Relaxed structures from a DFT study of S substituting for Al at the Σ5 (210)[001] symmetric tilt grain boundary in CsCl-type NiAl

They can include metastable forms and reference structures, such as a clean host or a free molecule. Learned potentials proposed many of the starting structures, and made any amorphous part.

A periodic cell (Al87Ni88S), relaxed in r2SCAN with the first 24 atoms held:
176
Lattice="5.7275 6.4036 0 -5.7275 6.4036 0 0 0 28.8485" pbc="T T T"
Al -2.148 4.396 0.746
Al 0.716 4.396 0.746
Al 3.58 4.396 0.746
Al 0.716 10.8 0.746
Ni -3.58 6.177 1.605
Ni -0.716 6.177 1.605
Ni 2.148 6.177 1.605
Ni 5.012 6.177 1.605
Al 0.716 1.721 1.888
Al -2.148 8.125 1.888
Al 0.716 8.125 1.888
Al 3.58 8.125 1.888
Ni -2.148 4.043 27.233
Ni 0.716 4.044 27.233
Ni 3.58 4.043 27.233
Ni 0.716 10.447 27.233
Al -0.716 2.226 28.099
Al -3.58 8.63 28.099
Al -0.716 8.63 28.099
Al 2.148 8.63 28.099
Ni -5.012 6.721 28.502
Ni -2.148 6.721 28.502
Ni 0.716 6.721 28.502
Ni 3.58 6.721 28.502
Ni -0.716 3.616 2.641
Ni 2.149 3.614 2.638
Ni -0.715 10.018 2.636
Ni 2.148 10.018 2.638
Al -2.148 5.539 3.39
Al 0.717 5.539 3.39
Al 3.581 5.54 3.389
Al 0.716 11.943 3.389
Ni -0.716 1.118 3.924
Ni -3.581 7.519 3.923
Ni -0.716 7.518 3.922
Ni 2.149 7.52 3.923
Al -2.15 2.994 4.58
Al 0.717 2.993 4.58
Al -2.146 9.395 4.578
Al 0.714 9.395 4.579
Ni -3.588 4.889 5.268
Ni -0.716 4.889 5.269
Ni 2.155 4.889 5.268
Ni -0.717 11.293 5.266
Al -5.014 6.833 5.873
Al -2.151 6.83 5.87
Al 0.718 6.83 5.87
Al 3.581 6.833 5.873
Ni -0.717 2.337 6.489
Ni -3.575 8.738 6.487
Ni -0.717 8.731 6.488
Ni 2.142 8.739 6.487
Al -2.158 4.266 7.173
Al 0.724 4.265 7.173
Al 3.586 4.265 7.181
Al 0.708 10.668 7.181
Ni -3.588 6.206 7.81
Ni -0.718 6.193 7.795
Ni 2.153 6.206 7.81
Ni 5.01 6.207 7.815
Al 0.715 1.726 8.431
Al -2.147 8.123 8.436
Al 0.711 8.123 8.436
Al 3.578 8.129 8.431
Ni -0.718 3.664 9.078
Ni 2.159 3.654 9.104
Ni -0.718 10.048 9.119
Ni 2.132 10.058 9.104
Al -2.156 5.565 9.727
Al 0.719 5.566 9.727
Al 3.586 5.561 9.746
Al 0.705 11.964 9.746
Ni -0.719 1.086 10.367
Ni -3.592 7.487 10.364
Ni -0.719 7.468 10.364
Ni 2.155 7.487 10.364
Al -2.146 3.014 10.966
Al 0.707 3.013 10.967
Al -2.127 9.391 11.016
Al 0.689 9.391 11.016
Ni -3.58 4.897 11.668
Ni -0.719 4.925 11.669
Ni 2.142 4.898 11.667
Ni -0.719 11.281 11.708
Al -5.021 6.833 12.309
Al -2.169 6.848 12.274
Al 0.73 6.848 12.275
Al 3.583 6.833 12.31
Ni -0.72 2.359 12.804
Ni -3.602 8.764 12.807
Ni 2.162 8.764 12.806
Ni -0.719 8.736 12.983
Al -2.135 4.193 13.655
Al 0.697 4.194 13.654
Al 3.524 4.208 13.652
Al 0.765 10.611 13.652
Ni 5.009 6.045 14.1
Ni -3.553 6.115 14.073
Ni -0.72 6.11 14.066
Ni 2.115 6.115 14.073
Al -3.627 8.43 15.136
Al 2.185 8.43 15.136
Al -0.721 2.001 15.16
S -0.722 8.202 15.277
Ni -4.996 6.652 16.03
Ni -2.126 6.667 16.043
Ni 0.684 6.667 16.043
Ni 3.555 6.652 16.029
Al -3.585 4.69 16.295
Al -0.721 4.662 16.31
Al 2.144 4.691 16.295
Al -0.72 11.147 16.326
Ni -2.109 9.169 16.993
Ni 0.667 9.168 16.994
Ni -2.166 2.785 17.052
Ni 0.724 2.785 17.052
Al -0.72 0.868 17.809
Al -3.586 7.263 17.823
Al 2.145 7.262 17.822
Al -0.72 7.221 17.896
Ni -2.167 5.273 18.329
Ni 0.727 5.273 18.328
Ni 3.584 5.286 18.342
Ni 0.704 11.69 18.342
Al -0.72 3.41 18.992
Al 2.165 3.401 18.975
Al -0.72 9.8 18.988
Al 2.123 9.805 18.976
Ni 0.716 1.526 19.691
Ni -2.158 7.909 19.709
Ni 0.719 7.909 19.709
Ni 3.573 7.929 19.691
Al -3.587 5.965 20.291
Al -0.718 5.952 20.307
Al 2.149 5.965 20.292
Al 5.009 5.973 20.288
Ni -2.157 4.055 20.904
Ni 0.72 4.054 20.904
Ni 3.58 4.058 20.898
Ni 0.71 10.462 20.898
Al -0.718 2.129 21.597
Al -3.583 8.531 21.602
Al -0.718 8.529 21.602
Al 2.146 8.531 21.602
Ni -5.015 6.589 22.229
Ni -2.153 6.585 22.236
Ni 0.717 6.585 22.237
Ni 3.579 6.589 22.23
Al -3.585 4.669 22.853
Al -0.718 4.667 22.854
Al 2.149 4.669 22.853
Al -0.718 11.073 22.852
Ni -2.149 2.735 23.518
Ni 0.714 2.734 23.518
Ni -2.148 9.139 23.519
Ni 0.714 9.139 23.519
Al -0.717 0.83 24.16
Al -3.582 7.234 24.162
Al -0.717 7.234 24.161
Al 2.148 7.235 24.161
Ni -2.15 5.322 24.791
Ni 0.716 5.322 24.791
Ni 3.58 5.321 24.794
Ni 0.714 11.725 24.794
Al -0.716 3.394 25.395
Al 2.147 3.393 25.395
Al -0.716 9.797 25.396
Al 2.147 9.797 25.395
Ni 0.715 1.505 26.104
Ni -2.149 7.908 26.105
Ni 0.716 7.909 26.105
Ni 3.58 7.909 26.105
Al -3.58 5.967 26.727
Al -0.716 5.967 26.726
Al 2.148 5.967 26.727
Al 5.011 5.967 26.727

A periodic cell (Al87Ni88S), relaxed in r2SCAN with the first 24 atoms held:
176
Lattice="5.7275 6.4036 0 -5.7275 6.4036 0 0 0 28.8485" pbc="T T T"
Al -2.148 4.396 0.746
Al 0.716 4.396 0.746
Al 3.58 4.396 0.746
Al 0.716 10.8 0.746
Ni -3.58 6.177 1.605
Ni -0.716 6.177 1.605
Ni 2.148 6.177 1.605
Ni 5.012 6.177 1.605
Al 0.716 1.721 1.888
Al -2.148 8.125 1.888
Al 0.716 8.125 1.888
Al 3.58 8.125 1.888
Ni -2.148 4.043 27.233
Ni 0.716 4.044 27.233
Ni 3.58 4.043 27.233
Ni 0.716 10.447 27.233
Al -0.716 2.226 28.099
Al -3.58 8.63 28.099
Al -0.716 8.63 28.099
Al 2.148 8.63 28.099
Ni -5.012 6.721 28.502
Ni -2.148 6.721 28.502
Ni 0.716 6.721 28.502
Ni 3.58 6.721 28.502
Ni -0.717 3.617 2.637
Ni 2.147 3.617 2.637
Ni -0.714 10.02 2.638
Ni 2.15 10.02 2.637
Al -2.148 5.545 3.388
Al 0.715 5.544 3.387
Al 3.58 5.544 3.387
Al 0.717 11.948 3.387
Ni -0.718 1.121 3.922
Ni -3.581 7.526 3.924
Ni -0.715 7.526 3.924
Ni 2.148 7.524 3.922
Al -2.148 2.998 4.578
Al 0.713 2.999 4.576
Al -2.148 9.403 4.576
Al 0.718 9.402 4.577
Ni -3.579 4.898 5.264
Ni -0.718 4.898 5.263
Ni 2.145 4.898 5.259
Ni -0.715 11.301 5.26
Al -5.012 6.841 5.869
Al -2.149 6.84 5.868
Al 0.714 6.84 5.87
Al 3.579 6.839 5.871
Ni -0.718 2.341 6.486
Ni -3.582 8.748 6.483
Ni -0.716 8.748 6.483
Ni 2.148 8.744 6.486
Al -2.149 4.276 7.171
Al 0.712 4.28 7.167
Al 3.578 4.284 7.163
Al 0.717 10.683 7.167
Ni -3.579 6.215 7.807
Ni -0.72 6.215 7.807
Ni 2.142 6.22 7.806
Ni 5.014 6.22 7.807
Al 0.714 1.737 8.432
Al -2.15 8.136 8.419
Al 0.713 8.141 8.432
Al 3.578 8.14 8.437
Ni -0.718 3.676 9.087
Ni 2.144 3.681 9.071
Ni -0.718 10.085 9.07
Ni 2.145 10.08 9.088
Al -2.15 5.582 9.745
Al 0.713 5.584 9.742
Al 3.577 5.592 9.729
Al 0.714 11.987 9.742
Ni -0.707 1.104 10.379
Ni -3.585 7.494 10.367
Ni -0.717 7.493 10.367
Ni 2.133 7.508 10.378
Al -2.151 9.402 10.902
Al -2.151 3.044 10.966
Al 0.718 3.027 10.967
Al 0.707 9.43 10.967
Ni -3.59 4.926 11.695
Ni -0.712 4.927 11.695
Ni 2.125 4.917 11.698
Ni -0.7 11.32 11.699
Al -5.002 6.884 12.346
Al -2.152 6.87 12.306
Al 0.699 6.884 12.347
Al 3.577 6.937 12.275
Ni -0.711 2.397 12.801
Ni 2.164 2.425 12.833
Ni -0.741 8.828 12.832
Ni 2.136 8.8 12.8
S 3.577 4.344 13.293
Al -2.151 4.175 13.687
Al 0.641 4.168 13.753
Al 0.784 10.571 13.751
Ni 2.201 6.003 14.061
Ni 4.954 6.002 14.063
Ni -3.558 6.087 14.089
Ni -0.744 6.088 14.089
Al -0.736 1.941 15.159
Al 2.161 8.344 15.159
Al -3.615 8.364 15.197
Al -0.688 8.364 15.196
Ni -5.053 6.557 16.016
Ni -2.151 6.595 16.042
Ni 0.751 6.556 16.015
Ni 3.577 6.572 16.056
Al -3.574 4.645 16.343
Al -0.729 4.645 16.342
Al 2.148 4.617 16.355
Al -0.722 11.02 16.354
Ni -2.153 2.739 17.073
Ni 0.688 2.733 17.074
Ni -2.152 9.135 17.063
Ni 0.735 9.136 17.074
Al -0.717 0.817 17.828
Al -3.599 7.214 17.812
Al -0.703 7.214 17.812
Al 2.143 7.22 17.827
Ni 0.717 5.24 18.36
Ni 3.578 5.245 18.369
Ni -2.15 5.251 18.368
Ni 0.709 11.644 18.361
Al -0.722 3.369 19.016
Al 2.143 3.362 19.009
Al -0.716 9.765 19.01
Al 2.148 9.773 19.016
Ni 0.713 1.471 19.703
Ni -2.15 7.873 19.684
Ni 0.714 7.875 19.703
Ni 3.577 7.874 19.698
Al -3.583 5.937 20.306
Al -0.717 5.937 20.306
Al 2.145 5.936 20.309
Al 5.01 5.936 20.309
Ni -2.15 4.033 20.923
Ni 0.717 4.031 20.918
Ni 3.578 4.03 20.919
Ni 0.712 10.435 20.919
Al -0.718 2.103 21.605
Al -3.579 8.505 21.602
Al -0.72 8.505 21.602
Al 2.146 8.507 21.605
Ni -5.012 6.571 22.243
Ni -2.149 6.57 22.244
Ni 0.714 6.571 22.243
Ni 3.578 6.572 22.241
Al -3.582 4.653 22.863
Al -0.715 4.653 22.863
Al 2.147 4.653 22.863
Al -0.718 11.057 22.863
Ni -2.149 2.723 23.522
Ni 0.717 2.721 23.519
Ni -2.149 9.123 23.519
Ni 0.713 9.124 23.52
Al -0.717 0.82 24.166
Al -3.581 7.223 24.167
Al -0.716 7.223 24.167
Al 2.147 7.224 24.166
Ni -2.148 5.312 24.797
Ni 0.716 5.312 24.797
Ni 3.579 5.312 24.797
Ni 0.715 11.716 24.797
Al -0.715 3.385 25.397
Al 2.148 3.385 25.398
Al -0.716 9.789 25.398
Al 2.147 9.789 25.398
Ni 0.716 1.5 26.108
Ni -2.148 7.903 26.107
Ni 0.716 7.904 26.108
Ni 3.58 7.904 26.107
Al -3.58 5.963 26.73
Al -0.716 5.964 26.73
Al 2.148 5.963 26.729
Al 5.011 5.963 26.729

A periodic cell (Al87Ni88S), relaxed in r2SCAN with the first 24 atoms held:
176
Lattice="5.7275 6.4036 0 -5.7275 6.4036 0 0 0 28.8485" pbc="T T T"
Al -2.148 4.396 0.746
Al 0.716 4.396 0.746
Al 3.58 4.396 0.746
Al 0.716 10.8 0.746
Ni -3.58 6.177 1.605
Ni -0.716 6.177 1.605
Ni 2.148 6.177 1.605
Ni 5.012 6.177 1.605
Al 0.716 1.721 1.888
Al -2.148 8.125 1.888
Al 0.716 8.125 1.888
Al 3.58 8.125 1.888
Ni -2.148 4.043 27.233
Ni 0.716 4.044 27.233
Ni 3.58 4.043 27.233
Ni 0.716 10.447 27.233
Al -0.716 2.226 28.099
Al -3.58 8.63 28.099
Al -0.716 8.63 28.099
Al 2.148 8.63 28.099
Ni -5.012 6.721 28.502
Ni -2.148 6.721 28.502
Ni 0.716 6.721 28.502
Ni 3.58 6.721 28.502
Ni -0.716 3.613 2.637
Ni 2.147 3.614 2.636
Ni -0.715 10.017 2.635
Ni 2.149 10.017 2.636
Al -2.148 5.538 3.386
Al 0.716 5.537 3.386
Al 3.58 5.537 3.386
Al 0.716 11.94 3.386
Ni -0.716 1.112 3.921
Ni -3.581 7.517 3.92
Ni -0.716 7.518 3.92
Ni 2.148 7.517 3.92
Al -2.148 2.988 4.575
Al 0.716 2.989 4.575
Al -2.148 9.393 4.574
Al 0.716 9.392 4.574
Ni -3.58 4.885 5.261
Ni -0.717 4.885 5.26
Ni 2.147 4.885 5.261
Ni -0.716 11.289 5.261
Al -5.012 6.826 5.867
Al -2.149 6.826 5.865
Al 0.715 6.826 5.865
Al 3.579 6.826 5.867
Ni -0.717 2.327 6.48
Ni -3.58 8.731 6.481
Ni -0.717 8.732 6.481
Ni 2.147 8.731 6.481
Al -2.149 4.258 7.166
Al 0.715 4.258 7.165
Al 3.578 4.26 7.166
Al 0.715 10.663 7.165
Ni -3.578 6.197 7.802
Ni -0.717 6.193 7.796
Ni 2.143 6.197 7.802
Ni 5.01 6.196 7.804
Al 0.715 1.711 8.424
Al -2.147 8.116 8.424
Al 0.711 8.116 8.424
Al 3.577 8.114 8.424
Ni -0.718 3.644 9.081
Ni 2.146 3.645 9.081
Ni 2.145 10.049 9.08
Ni -0.718 10.05 9.08
Al 3.573 5.55 9.726
Al -2.146 5.551 9.727
Al 0.71 5.551 9.727
Al 0.718 11.954 9.726
Ni -0.719 1.057 10.359
Ni -3.572 7.464 10.356
Ni -0.719 7.469 10.367
Ni 2.135 7.464 10.355
Al -2.15 2.985 10.956
Al 0.712 2.985 10.956
Al -2.152 9.395 10.965
Al 0.715 9.396 10.964
Ni -3.57 4.877 11.668
Ni -0.719 4.878 11.668
Ni 2.133 4.875 11.668
Ni -0.719 11.289 11.662
Al -5.001 6.816 12.277
Al -2.144 6.825 12.307
Al 0.707 6.825 12.307
Al 3.562 6.815 12.276
Ni -0.72 2.329 12.793
Ni -3.593 8.732 12.795
Ni 2.155 8.732 12.795
Ni -0.718 8.774 12.817
Al 3.563 4.167 13.643
Al 0.726 10.571 13.642
Al -2.15 4.144 13.651
Al 0.712 4.144 13.65
Ni 5.008 6.117 14.013
Ni -0.718 6.042 14.075
Ni -3.587 6.059 14.087
Ni 2.149 6.06 14.088
Al -0.72 8.352 15.137
Al -0.72 2.001 15.164
Al -3.597 8.374 15.167
Al 2.157 8.375 15.167
Ni -5.076 6.558 16.044
Ni -2.147 6.622 16.037
Ni 0.706 6.623 16.037
Ni 3.636 6.559 16.044
Al -3.521 4.654 16.259
Al -0.72 4.672 16.305
Al 2.082 4.654 16.257
S -0.72 11.196 16.644
Ni -2.145 2.779 17.062
Ni 0.705 2.779 17.062
Ni -2.162 9.176 17.056
Ni 0.721 9.176 17.056
Al -3.589 7.263 17.806
Al -0.719 7.266 17.822
Al 2.149 7.264 17.806
Al -0.72 0.924 17.852
Ni -2.16 5.288 18.34
Ni 0.723 5.288 18.339
Ni 3.581 5.254 18.313
Ni 0.706 11.658 18.314
Al -0.719 3.425 19.015
Al 2.144 3.399 19.012
Al 2.146 9.804 19.011
Al -0.719 9.764 19.071
Ni 0.717 1.515 19.698
Ni -2.162 7.892 19.706
Ni 0.724 7.892 19.706
Ni 3.572 7.92 19.699
Al -3.592 5.957 20.293
Al -0.718 5.958 20.297
Al 2.155 5.957 20.293
Al 5.009 5.967 20.308
Ni -2.154 4.056 20.918
Ni 0.718 4.056 20.919
Ni 3.581 4.055 20.935
Ni 0.711 10.459 20.935
Al -0.718 2.124 21.605
Al -3.583 8.526 21.608
Al -0.718 8.519 21.614
Al 2.146 8.527 21.608
Ni -5.011 6.587 22.24
Ni -2.15 6.583 22.237
Ni 0.715 6.583 22.237
Ni 3.576 6.587 22.24
Al -3.581 4.667 22.864
Al -0.717 4.666 22.861
Al 2.146 4.667 22.865
Al -0.717 11.073 22.868
Ni -2.148 2.731 23.525
Ni 0.715 2.73 23.524
Ni -2.149 9.134 23.527
Ni 0.715 9.134 23.527
Al -0.717 0.828 24.165
Al -3.581 7.232 24.166
Al -0.717 7.23 24.166
Al 2.148 7.232 24.166
Ni -2.148 5.32 24.797
Ni 0.715 5.321 24.797
Ni 3.578 5.32 24.799
Ni 0.716 11.724 24.8
Al -0.716 3.391 25.398
Al 2.147 3.392 25.4
Al -0.716 9.796 25.4
Al 2.148 9.796 25.399
Ni 0.715 1.504 26.107
Ni -2.149 7.908 26.103
Ni 0.716 7.908 26.104
Ni 3.58 7.908 26.108
Al -3.579 5.966 26.73
Al -0.716 5.967 26.73
Al 2.148 5.966 26.73
Al 5.012 5.966 26.73

A periodic cell (Al87Ni88S), relaxed in r2SCAN with the first 24 atoms held:
176
Lattice="5.7275 6.4036 0 -5.7275 6.4036 0 0 0 28.8485" pbc="T T T"
Al -2.148 4.396 0.746
Al 0.716 4.396 0.746
Al 3.58 4.396 0.746
Al 0.716 10.8 0.746
Ni -3.58 6.177 1.605
Ni -0.716 6.177 1.605
Ni 2.148 6.177 1.605
Ni 5.012 6.177 1.605
Al 0.716 1.721 1.888
Al -2.148 8.125 1.888
Al 0.716 8.125 1.888
Al 3.58 8.125 1.888
Ni -2.148 4.043 27.233
Ni 0.716 4.044 27.233
Ni 3.58 4.043 27.233
Ni 0.716 10.447 27.233
Al -0.716 2.226 28.099
Al -3.58 8.63 28.099
Al -0.716 8.63 28.099
Al 2.148 8.63 28.099
Ni -5.012 6.721 28.502
Ni -2.148 6.721 28.502
Ni 0.716 6.721 28.502
Ni 3.58 6.721 28.502
Ni -0.714 3.617 2.635
Ni 2.149 3.614 2.636
Ni -0.717 10.018 2.636
Ni 2.147 10.02 2.634
Al -2.148 5.542 3.388
Al 0.719 5.542 3.388
Al 3.58 5.541 3.388
Al 0.713 11.945 3.388
Ni -0.716 1.121 3.922
Ni -3.58 7.52 3.921
Ni -0.717 7.52 3.922
Ni 2.148 7.525 3.922
Al -2.149 2.999 4.571
Al 0.719 2.996 4.575
Al -2.148 9.397 4.578
Al 0.712 9.4 4.574
Ni -3.583 4.898 5.263
Ni -0.714 4.897 5.263
Ni 2.152 4.891 5.265
Ni -0.721 11.294 5.266
Al -5.016 6.835 5.867
Al -2.149 6.835 5.871
Al 0.718 6.835 5.867
Al 3.578 6.831 5.869
Ni -0.718 2.337 6.469
Ni -3.579 8.741 6.488
Ni -0.72 8.741 6.489
Ni 2.147 8.741 6.469
Al -2.15 4.275 7.164
Al 0.713 4.27 7.167
Al 3.578 4.266 7.179
Al 0.715 10.673 7.167
Ni -3.592 6.205 7.803
Ni -0.708 6.205 7.803
Ni 2.146 6.203 7.813
Ni 5.009 6.203 7.813
Al 0.703 1.731 8.419
Al -2.15 8.127 8.436
Al 0.725 8.135 8.42
Al 3.577 8.138 8.406
Ni -0.725 3.663 9.082
Ni 2.121 3.667 9.095
Ni -0.695 10.071 9.095
Ni 2.152 10.067 9.082
Al -2.151 5.59 9.719
Al 3.577 5.56 9.736
Al 0.714 5.563 9.752
Al 0.713 11.967 9.752
Ni -0.754 1.111 10.34
Ni -3.646 7.499 10.311
Ni -0.658 7.498 10.313
Ni 2.18 7.515 10.34
Al -2.151 9.384 10.928
Al -2.151 3.038 10.98
Al 0.699 3.011 10.996
Al 0.726 9.414 10.996
Ni -3.547 4.945 11.732
Ni -0.754 4.946 11.733
Ni 2.171 4.852 11.683
Ni -0.746 11.255 11.684
Al -5.113 6.815 12.257
Al 0.812 6.815 12.257
Al 3.576 6.81 12.296
S -2.148 6.64 12.666
Ni -0.745 2.343 12.822
Ni -3.53 8.606 12.787
Ni -0.777 8.604 12.787
Ni 2.171 8.746 12.822
Al 0.755 4.091 13.656
Al 3.576 4.091 13.674
Al 0.67 10.495 13.656
Al -2.151 4.087 13.818
Ni 2.164 6.017 14.082
Ni 4.988 6.018 14.082
Ni -3.672 6.066 14.068
Ni -0.627 6.064 14.07
Al -0.714 1.95 15.181
Al -3.6 8.397 15.205
Al -0.703 8.398 15.206
Al 2.138 8.354 15.181
Ni -5.024 6.587 16.045
Ni -2.15 6.587 16.003
Ni 0.721 6.588 16.046
Ni 3.576 6.588 16.045
Al -3.595 4.649 16.34
Al -0.707 4.649 16.339
Al 2.147 4.64 16.324
Al -0.723 11.044 16.324
Ni -2.152 2.758 17.06
Ni 0.703 2.752 17.079
Ni -2.152 9.144 17.08
Ni 0.72 9.157 17.08
Al -0.724 0.831 17.828
Al -3.583 7.227 17.816
Al -0.719 7.228 17.816
Al 2.15 7.234 17.828
Ni -2.15 5.26 18.35
Ni 0.72 5.255 18.36
Ni 3.577 5.252 18.359
Ni 0.707 11.659 18.36
Al -0.723 3.382 19.012
Al 2.145 3.377 19.012
Al -0.719 9.78 19.013
Al 2.15 9.786 19.012
Ni 0.71 1.484 19.696
Ni -2.151 7.883 19.69
Ni 0.716 7.889 19.697
Ni 3.577 7.891 19.709
Al -3.582 5.948 20.302
Al -0.717 5.948 20.302
Al 2.147 5.947 20.306
Al 5.009 5.947 20.306
Ni -2.149 4.042 20.923
Ni 0.712 4.044 20.916
Ni 3.578 4.041 20.918
Ni 0.717 10.448 20.916
Al -0.715 2.113 21.606
Al -3.581 8.515 21.601
Al -0.718 8.515 21.601
Al 2.145 8.517 21.607
Ni -5.012 6.58 22.24
Ni -2.149 6.578 22.236
Ni 0.714 6.58 22.24
Ni 3.579 6.58 22.24
Al -3.581 4.661 22.863
Al -0.716 4.662 22.863
Al 2.147 4.661 22.861
Al -0.717 11.064 22.861
Ni -2.148 2.726 23.522
Ni 0.717 2.728 23.52
Ni -2.149 9.131 23.518
Ni 0.714 9.132 23.52
Al -0.715 0.825 24.166
Al -3.579 7.228 24.165
Al -0.717 7.229 24.165
Al 2.146 7.229 24.166
Ni -2.148 5.316 24.798
Ni 0.716 5.316 24.798
Ni 3.579 5.318 24.797
Ni 0.715 11.719 24.797
Al -0.715 3.389 25.398
Al 2.148 3.389 25.397
Al -0.717 9.792 25.397
Al 2.147 9.792 25.398
Ni 0.717 1.502 26.108
Ni -2.148 7.906 26.107
Ni 0.715 7.906 26.108
Ni 3.58 7.906 26.107
Al -3.58 5.965 26.729
Al -0.716 5.965 26.729
Al 2.148 5.965 26.73
Al 5.012 5.965 26.729

A periodic cell (Al87Ni88S), relaxed in r2SCAN with the first 24 atoms held:
176
Lattice="5.7275 6.4036 0 -5.7275 6.4036 0 0 0 28.8485" pbc="T T T"
Al -2.148 4.396 0.746
Al 0.716 4.396 0.746
Al 3.58 4.396 0.746
Al 0.716 10.8 0.746
Ni -3.58 6.177 1.605
Ni -0.716 6.177 1.605
Ni 2.148 6.177 1.605
Ni 5.012 6.177 1.605
Al 0.716 1.721 1.888
Al -2.148 8.125 1.888
Al 0.716 8.125 1.888
Al 3.58 8.125 1.888
Ni -2.148 4.043 27.233
Ni 0.716 4.044 27.233
Ni 3.58 4.043 27.233
Ni 0.716 10.447 27.233
Al -0.716 2.226 28.099
Al -3.58 8.63 28.099
Al -0.716 8.63 28.099
Al 2.148 8.63 28.099
Ni -5.012 6.721 28.502
Ni -2.148 6.721 28.502
Ni 0.716 6.721 28.502
Ni 3.58 6.721 28.502
Ni -0.716 3.616 2.639
Ni 2.147 3.615 2.639
Ni -0.716 10.019 2.639
Ni 2.149 10.019 2.639
Al -2.148 5.542 3.389
Al 0.716 5.542 3.39
Al 3.579 5.542 3.39
Al 0.716 11.946 3.389
Ni -0.716 1.119 3.926
Ni -3.581 7.523 3.925
Ni -0.716 7.523 3.924
Ni 2.148 7.523 3.925
Al -2.147 2.997 4.581
Al 0.714 2.997 4.581
Al -2.149 9.4 4.58
Al 0.716 9.4 4.58
Ni -3.58 4.895 5.267
Ni -0.717 4.897 5.267
Ni 2.147 4.895 5.267
Ni -0.716 11.297 5.265
Al -5.013 6.836 5.876
Al -2.15 6.839 5.874
Al 0.716 6.839 5.874
Al 3.579 6.836 5.877
Ni -0.717 2.338 6.494
Ni -3.583 8.743 6.489
Ni -0.717 8.745 6.488
Ni 2.149 8.743 6.489
Al -2.147 4.276 7.174
Al 0.712 4.276 7.175
Al 3.578 4.276 7.176
Al 0.715 10.68 7.176
Ni -3.581 6.215 7.816
Ni -0.718 6.219 7.81
Ni 2.145 6.215 7.816
Ni 5.01 6.212 7.82
Al 0.712 1.729 8.443
Al -2.152 8.14 8.435
Al 0.715 8.14 8.435
Al 3.579 8.132 8.443
Ni -0.719 3.666 9.095
Ni 2.138 3.67 9.089
Ni -0.719 10.081 9.095
Ni 2.152 10.073 9.089
Al -2.146 5.576 9.741
Al 0.709 5.576 9.741
Al 3.572 5.576 9.75
Al 0.719 11.98 9.75
Ni -0.719 1.076 10.396
Ni -3.578 7.489 10.38
Ni -0.719 7.504 10.366
Ni 2.14 7.489 10.381
Al -2.155 3.009 10.976
Al 0.717 3.009 10.976
Al -2.154 9.435 10.968
Al 0.716 9.434 10.968
Ni -3.563 4.911 11.7
Ni -0.72 4.902 11.687
Ni 2.125 4.912 11.699
Ni -0.718 11.324 11.694
Al -4.984 6.844 12.342
Al 3.547 6.844 12.342
Al -2.129 6.857 12.303
Al 0.69 6.857 12.303
Ni -0.72 2.347 12.799
Ni -3.557 8.773 12.814
Ni -0.719 8.804 12.802
Ni 2.118 8.772 12.815
Al -2.141 4.158 13.656
Al 0.703 4.159 13.656
Al 3.556 4.221 13.687
Al 0.734 10.624 13.687
Ni -3.479 6.111 14.136
Ni -0.719 6.09 14.113
Ni 2.042 6.112 14.136
Ni 5.009 6.098 14.077
Al -0.718 8.485 15.143
Al -0.719 1.987 15.151
Al -3.57 8.413 15.175
Al 2.134 8.414 15.176
Ni -5.013 6.629 16.017
Ni 3.577 6.63 16.016
Al -0.719 4.623 16.192
Ni -2.053 6.713 16.173
Ni 0.619 6.713 16.171
Al -3.552 4.717 16.299
Al 2.115 4.717 16.299
Al -0.719 11.101 16.316
Ni -2.128 2.813 17.045
Ni 0.689 2.812 17.044
Ni -2.201 9.265 17.03
Ni 0.761 9.263 17.031
Al -0.718 0.864 17.807
Al -3.66 7.306 17.813
Al 2.224 7.305 17.813
S -0.716 6.896 17.938
Ni -2.171 5.277 18.349
Ni 0.736 5.276 18.348
Ni 3.564 5.304 18.342
Ni 0.728 11.707 18.343
Al -0.718 3.392 19.015
Al 2.156 3.395 19.005
Al 2.136 9.799 19.006
Al -0.719 9.863 18.965
Ni -2.065 7.889 19.585
Ni 0.627 7.89 19.584
Ni 0.704 1.501 19.707
Ni 3.588 7.905 19.707
Al -3.579 5.963 20.303
Al 2.143 5.963 20.302
Al 5.01 5.967 20.298
Al -0.717 5.9 20.384
Ni -2.173 4.027 20.926
Ni 0.739 4.027 20.926
Ni 3.593 4.052 20.906
Ni 0.698 10.455 20.904
Al -0.717 2.12 21.61
Al -3.545 8.508 21.57
Al -0.717 8.509 21.582
Al 2.11 8.509 21.57
Ni -5.003 6.598 22.233
Ni 3.568 6.598 22.233
Ni -2.15 6.569 22.255
Ni 0.717 6.57 22.256
Al -0.716 4.645 22.874
Al -3.594 4.659 22.857
Al 2.159 4.659 22.858
Al -0.717 11.074 22.853
Ni -2.164 2.726 23.514
Ni 0.731 2.725 23.515
Ni -2.14 9.125 23.506
Ni 0.706 9.125 23.506
Al -0.717 0.828 24.158
Al -3.578 7.229 24.166
Al -0.716 7.226 24.17
Al 2.145 7.229 24.166
Ni -2.151 5.311 24.797
Ni 0.718 5.311 24.797
Ni 3.581 5.319 24.794
Ni 0.713 11.722 24.793
Al -0.716 3.385 25.394
Al 2.154 3.388 25.394
Al -0.716 9.793 25.392
Al 2.141 9.791 25.394
Ni 0.717 1.504 26.101
Ni -2.146 7.906 26.108
Ni 0.714 7.907 26.108
Ni 3.579 7.908 26.101
Al -3.581 5.965 26.728
Al -0.716 5.964 26.729
Al 2.149 5.965 26.728
Al 5.012 5.966 26.727
